Relaxed structures: Pm-3m Pd3Sn(110) on Pm-3m Po(110)

2 cells of Pd3Sn(110) on 3 of Po(110), with [1-10] along [1-11]; the film is strained by +1.7% and +1.7% in the plane and −1.1% along its normal. The learned potential PET-MAD placed the film on the substrate, for up to three pairs of terminations. DFT then relaxed up to 6 Å on each side of the interface, with the rest of the substrate held and the rest of the film rigid, and the same atoms of each slab alone.

The interface (30 Pd, 15 Po and 10 Sn atoms), relaxed in r2SCAN+rVV10:
55
Lattice="3.3151 4.6883 0 -6.6302 4.6883 0 0 0 38.4" pbc="T T F"
Po -3.335 4.676 7.483
Po -0.02 4.676 7.483
Po 3.296 4.676 7.483
Po -0.011 2.34 9.638
Po -3.326 7.029 9.638
Po -0.011 7.029 9.638
Po 0 0 11.957
Po -3.315 4.688 11.957
Po 0 4.688 11.957
Po 0.491 2.339 14.074
Po -2.882 2.355 14.352
Po 1.497 4.665 16.189
Po -2.182 7.317 16.156
Po -1.867 3.743 17.205
Po -5.236 5.944 17.181
Pd -1.123 1.339 18.533
Pd -4.347 3.58 18.514
Pd 0.603 3.645 18.57
Pd -2.731 6.035 18.589
Pd -1.898 3.67 20.031
Pd -5.246 5.956 20.005
Sn -0.242 5.986 19.956
Sn -3.559 8.345 19.959
Pd -1.099 1.292 21.331
Pd -4.399 3.614 21.32
Pd 0.586 3.631 21.336
Pd -2.759 5.987 21.348
Sn -5.228 5.975 22.747
Pd -0.262 5.974 22.722
Pd -3.567 8.33 22.729
Sn -1.916 3.635 22.758
Pd -1.086 1.29 24.106
Pd -4.401 3.634 24.106
Pd 0.571 3.634 24.106
Pd -2.744 5.978 24.106
Pd -1.915 3.634 25.502
Pd -5.23 5.978 25.502
Sn -0.257 5.978 25.502
Sn -3.572 8.322 25.502
Pd -1.084 1.294 26.905
Pd -4.399 3.639 26.905
Pd 0.57 3.634 26.904
Pd -2.745 5.978 26.904
Sn -1.914 3.635 28.239
Sn -5.229 5.979 28.239
Pd -0.256 5.979 28.244
Pd -3.571 8.323 28.244
Pd -1.105 1.266 29.717
Pd -4.42 3.61 29.717
Pd 0.589 3.661 29.719
Pd -2.726 6.005 29.719
Pd -1.914 3.635 30.89
Pd -5.229 5.98 30.89
Sn -0.257 5.981 30.958
Sn -3.572 8.326 30.958

The strained slab of Pm-3m Pd3Sn(110) alone (30 Pd and 10 Sn atoms), relaxed in r2SCAN+rVV10:
40
Lattice="3.3151 4.6883 0 -6.6302 4.6883 0 0 0 25.6" pbc="T T F"
Pd -1.07 1.284 6.676
Pd -4.385 3.629 6.676
Pd 0.581 3.619 6.675
Pd -2.734 5.963 6.675
Sn -0.245 5.968 7.843
Sn -3.56 8.313 7.843
Pd -1.902 3.625 7.968
Pd -5.217 5.969 7.968
Pd -1.07 1.287 9.334
Pd -4.385 3.631 9.334
Pd 0.581 3.621 9.333
Pd -2.734 5.965 9.333
Sn -1.903 3.626 10.704
Sn -5.218 5.97 10.704
Pd -0.245 5.97 10.666
Pd -3.56 8.314 10.666
Pd -1.074 1.282 12.075
Pd -4.389 3.626 12.075
Pd 0.583 3.626 12.075
Pd -2.732 5.97 12.075
Pd -1.903 3.626 13.47
Pd -5.218 5.97 13.47
Sn -0.246 5.97 13.47
Sn -3.561 8.314 13.47
Pd -1.072 1.286 14.874
Pd -4.387 3.63 14.874
Pd 0.582 3.626 14.873
Pd -2.733 5.97 14.873
Sn -1.902 3.626 16.208
Sn -5.217 5.971 16.208
Pd -0.244 5.971 16.213
Pd -3.559 8.315 16.213
Pd -1.093 1.258 17.686
Pd -4.408 3.602 17.686
Pd 0.601 3.653 17.688
Pd -2.714 5.997 17.688
Pd -1.903 3.627 18.858
Pd -5.218 5.971 18.858
Sn -0.246 5.973 18.926
Sn -3.561 8.317 18.926

The interface (30 Pd, 15 Po and 10 Sn atoms), relaxed in r2SCAN+rVV10:
55
Lattice="3.3151 4.6883 0 -6.6302 4.6883 0 0 0 38.4" pbc="T T F"
Po -3.335 4.676 7.167
Po -0.02 4.676 7.167
Po 3.296 4.676 7.167
Po -0.011 2.34 9.322
Po -3.326 7.029 9.322
Po -0.011 7.029 9.322
Po 0 0 11.641
Po -3.315 4.688 11.641
Po 0 4.688 11.641
Po -3.679 7.017 13.922
Po -0.341 6.781 14.112
Po -0.929 2.84 15.398
Po -4.692 4.79 15.687
Po 1.994 3.809 17.188
Po -1.118 6.257 17.401
Pd -2.689 3.896 17.472
Pd 0.294 1.423 17.564
Pd -2.54 8.019 18.897
Pd 0.996 5.667 18.962
Sn -4.12 5.605 19.11
Sn -0.764 3.282 19.198
Pd -3.301 3.31 20.346
Pd -1.596 5.652 20.272
Pd 0.092 0.947 20.426
Pd 1.706 3.323 20.359
Pd -0.763 3.346 21.834
Pd -4.034 5.705 21.807
Sn 0.9 5.689 21.794
Sn -2.406 8.018 21.793
Pd -1.562 5.7 23.131
Pd 0.093 0.998 23.176
Pd -3.236 3.355 23.155
Pd 1.741 3.355 23.151
Sn -0.749 3.34 24.552
Sn -4.064 5.684 24.552
Pd 0.909 5.684 24.552
Pd -2.406 8.028 24.552
Pd 0.08 0.996 25.948
Pd -3.235 3.34 25.948
Pd 1.737 3.34 25.948
Pd -1.578 5.684 25.948
Pd -0.742 3.349 27.336
Pd -4.057 5.693 27.336
Sn 0.892 5.657 27.314
Sn -2.424 8.001 27.314
Pd 0.047 0.946 28.635
Pd -3.268 3.29 28.635
Pd 1.69 3.272 28.815
Pd -1.626 5.616 28.815
Pd 0.904 5.675 29.997
Pd -2.411 8.019 29.997
Sn -0.726 3.372 30.12
Sn -4.041 5.716 30.12
Pd 0.186 1.145 31.267
Pd -3.129 3.489 31.267

The strained slab of Pm-3m Pd3Sn(110) alone (30 Pd and 10 Sn atoms), relaxed in r2SCAN+rVV10:
40
Lattice="3.3151 4.6883 0 -6.6302 4.6883 0 0 0 26.88" pbc="T T F"
Pd 0.128 1.067 6.786
Pd -3.192 3.415 6.786
Sn -0.744 3.356 7.88
Sn -4.056 5.704 7.881
Pd 0.893 5.671 7.967
Pd -2.425 8.011 7.968
Pd 1.68 3.272 9.14
Pd -1.631 5.613 9.14
Pd 0.025 0.923 9.389
Pd -3.294 3.27 9.389
Pd -0.75 3.347 10.642
Pd -4.062 5.695 10.642
Sn 0.889 5.665 10.674
Sn -2.427 8.008 10.676
Pd 1.747 3.365 12.004
Pd -1.565 5.707 12.004
Pd 0.095 1.024 12.088
Pd -3.222 3.369 12.088
Sn -0.756 3.338 13.429
Sn -4.071 5.682 13.429
Pd 0.901 5.682 13.429
Pd -2.414 8.026 13.429
Pd 0.073 0.994 14.825
Pd -3.243 3.338 14.825
Pd 1.73 3.338 14.825
Pd -1.585 5.682 14.825
Pd -0.749 3.347 16.214
Pd -4.064 5.691 16.214
Sn 0.884 5.655 16.192
Sn -2.431 8 16.192
Pd 0.04 0.944 17.512
Pd -3.275 3.288 17.512
Pd 1.682 3.27 17.692
Pd -1.633 5.614 17.692
Pd 0.897 5.673 18.874
Pd -2.418 8.017 18.874
Sn -0.733 3.37 18.997
Sn -4.048 5.714 18.997
Pd 0.179 1.143 20.145
Pd -3.136 3.487 20.145

The interface (30 Pd, 15 Po and 10 Sn atoms), relaxed in r2SCAN+rVV10:
55
Lattice="3.3151 4.6883 0 -6.6302 4.6883 0 0 0 38.4" pbc="T T F"
Po -3.335 4.676 7.277
Po -0.02 4.676 7.277
Po 3.296 4.676 7.277
Po -0.011 2.34 9.433
Po -3.326 7.029 9.433
Po -0.011 7.029 9.433
Po 0 0 11.751
Po -3.315 4.688 11.751
Po 0 4.688 11.751
Po -3.35 2.482 14.054
Po 0.298 2.359 14.185
Po -3.045 6.993 14.299
Po 0.515 4.714 16.156
Po -6.356 4.926 16.83
Po -2.645 3.367 17.3
Pd -1.19 1.569 18.797
Pd -4.79 3.858 18.816
Sn 0.39 3.867 19.041
Sn -2.947 6.296 18.979
Pd -2.134 3.937 20.133
Pd -5.384 6.245 20.197
Pd -0.409 6.259 20.184
Pd -3.815 8.641 20.248
Pd -2.93 6.28 21.645
Sn -1.29 1.577 21.66
Sn -4.605 3.918 21.651
Pd 0.336 3.911 21.685
Pd -2.149 3.922 22.978
Pd -5.428 6.263 23
Pd -0.476 6.264 23.008
Pd -3.782 8.608 23.022
Pd -1.296 1.583 24.404
Pd -4.611 3.927 24.404
Sn 0.362 3.927 24.404
Sn -2.953 6.271 24.404
Pd -2.124 3.927 25.8
Pd -5.439 6.271 25.8
Pd -0.467 6.271 25.8
Pd -3.782 8.615 25.8
Sn -1.295 1.58 27.186
Sn -4.61 3.924 27.186
Pd 0.363 3.926 27.201
Pd -2.953 6.27 27.201
Pd -2.119 3.93 28.529
Pd -5.435 6.274 28.529
Pd -0.47 6.265 28.53
Pd -3.785 8.609 28.53
Pd -1.291 1.582 29.899
Pd -4.606 3.926 29.899
Sn 0.365 3.924 30.069
Sn -2.95 6.268 30.069
Pd -2.117 3.926 31.202
Pd -5.432 6.27 31.202
Pd -0.464 6.264 31.199
Pd -3.78 8.608 31.199

The strained slab of Pm-3m Pd3Sn(110) alone (30 Pd and 10 Sn atoms), relaxed in r2SCAN+rVV10:
40
Lattice="3.3151 4.6883 0 -6.6302 4.6883 0 0 0 25.6" pbc="T T F"
Pd -1.292 1.603 6.716
Pd -4.607 3.947 6.716
Sn 0.366 3.947 6.698
Sn -2.949 6.292 6.698
Pd -2.11 3.961 7.905
Pd -5.426 6.305 7.905
Pd -0.473 6.277 7.906
Pd -3.788 8.622 7.906
Sn -1.291 1.603 9.382
Sn -4.606 3.947 9.382
Pd 0.366 3.947 9.385
Pd -2.949 6.291 9.385
Pd -2.122 3.944 10.727
Pd -5.437 6.288 10.727
Pd -0.461 6.293 10.728
Pd -3.776 8.637 10.728
Pd -1.292 1.602 12.131
Pd -4.607 3.946 12.131
Sn 0.366 3.946 12.131
Sn -2.949 6.29 12.131
Pd -2.12 3.946 13.527
Pd -5.436 6.29 13.527
Pd -0.463 6.29 13.527
Pd -3.778 8.634 13.527
Sn -1.291 1.6 14.913
Sn -4.606 3.944 14.913
Pd 0.367 3.945 14.928
Pd -2.949 6.29 14.928
Pd -2.115 3.95 16.256
Pd -5.431 6.294 16.256
Pd -0.466 6.284 16.256
Pd -3.781 8.629 16.256
Pd -1.287 1.601 17.626
Pd -4.602 3.946 17.626
Sn 0.369 3.943 17.795
Sn -2.946 6.287 17.795
Pd -2.113 3.945 18.928
Pd -5.428 6.289 18.928
Pd -0.46 6.284 18.926
Pd -3.776 8.628 18.926
